Monoclinic Rb3RhCl5F from first principles

Rb3RhCl5F was derived from Rb3RhCl6 (P-3m1; itself a constructed crystal) by replacing 16.7% of the Cl by F in an ordered pattern.

Method
We optimised the atoms and lattice with plane-wave HSE06 in our DFT code, keeping the symmetry. We then ran HLE17 (VASP) and the hybrid MN15 (VASP) on the result. For comparison we relaxed it with r2SCAN (our DFT code).

Computing times, on virtual CPUs of a shared AMD EPYC server
Method | k-points | One run
HSE06 (our DFT code) | 5×5×4 | 79 s on 4 CPUs
HSE06 (VASP) | 3×3×3 | not given
r2SCAN (our DFT code) | 5×5×4 | 1.9 min on 1 CPU
HLE17 (VASP) | 5×5×4 | not given
MN15 (VASP) | 3×3×2 | not given
One run is the wall time to compute the 10-atom cell from scratch, at fixed geometry with those k-points, plus any analysis of its bands, orbitals and charges, which differs between methods. Semilocal runs correct the energies, forces and stresses of HSE06 (VASP) for a coarse k-mesh, and a single run's time leaves them out.

The MN15 k-mesh misses a band edge, which was reached by a step of 0.12 eV along the r2SCAN bands. HLE17 is the meta-GGA TPSS with its exchange raised by a quarter and its correlation halved, for band gaps. MN15 is a global hybrid meta-GGA of the Minnesota family, with many parameters that were fitted to molecules. MN15 typically makes a semiconductor's gap 1.1 eV too wide.

Structure
data_Rb3RhCl5F
_symmetry_space_group_name_H-M 'Cm'
_symmetry_Int_Tables_number 8
_cell_length_a 12.059
_cell_length_b 7.285
_cell_length_c 7.757
_cell_angle_alpha 90
_cell_angle_beta 97.92
_cell_angle_gamma 90
loop_
_atom_site_label
_atom_site_fract_x
_atom_site_fract_y
_atom_site_fract_z
F1 0.1303 0 0.3621
Cl1 0.8541 0 0.6655
Cl2 0.4132 0.2731 0.3099
Cl3 0.0902 0.2284 0.6814
Rb1 0.0328 0 0.0216
Rb2 0.3268 0 0.6043
Rb3 0.6485 0 0.364
Rh1 0.0007 0 0.4999

Rh has 5 Cl at 2.32 to 2.36 and 1 F at 2.01 Å.

Stability
At 0 K, PBEsol in our DFT code finds it unstable, with imaginary vibration at the zone centre (down to 29i cm⁻¹).

Properties
Property | HSE06 | r2SCAN | HLE17 | MN15
Band gap (eV) | 3.64 | 2.13 | 2.28 | 5.73
Formation energy (eV/atom) | −1.768 | −1.857 | n/a | n/a
Volume per atom (Å³) | 33.75 | 32.38 | n/a | n/a

In HSE06 the gap is direct.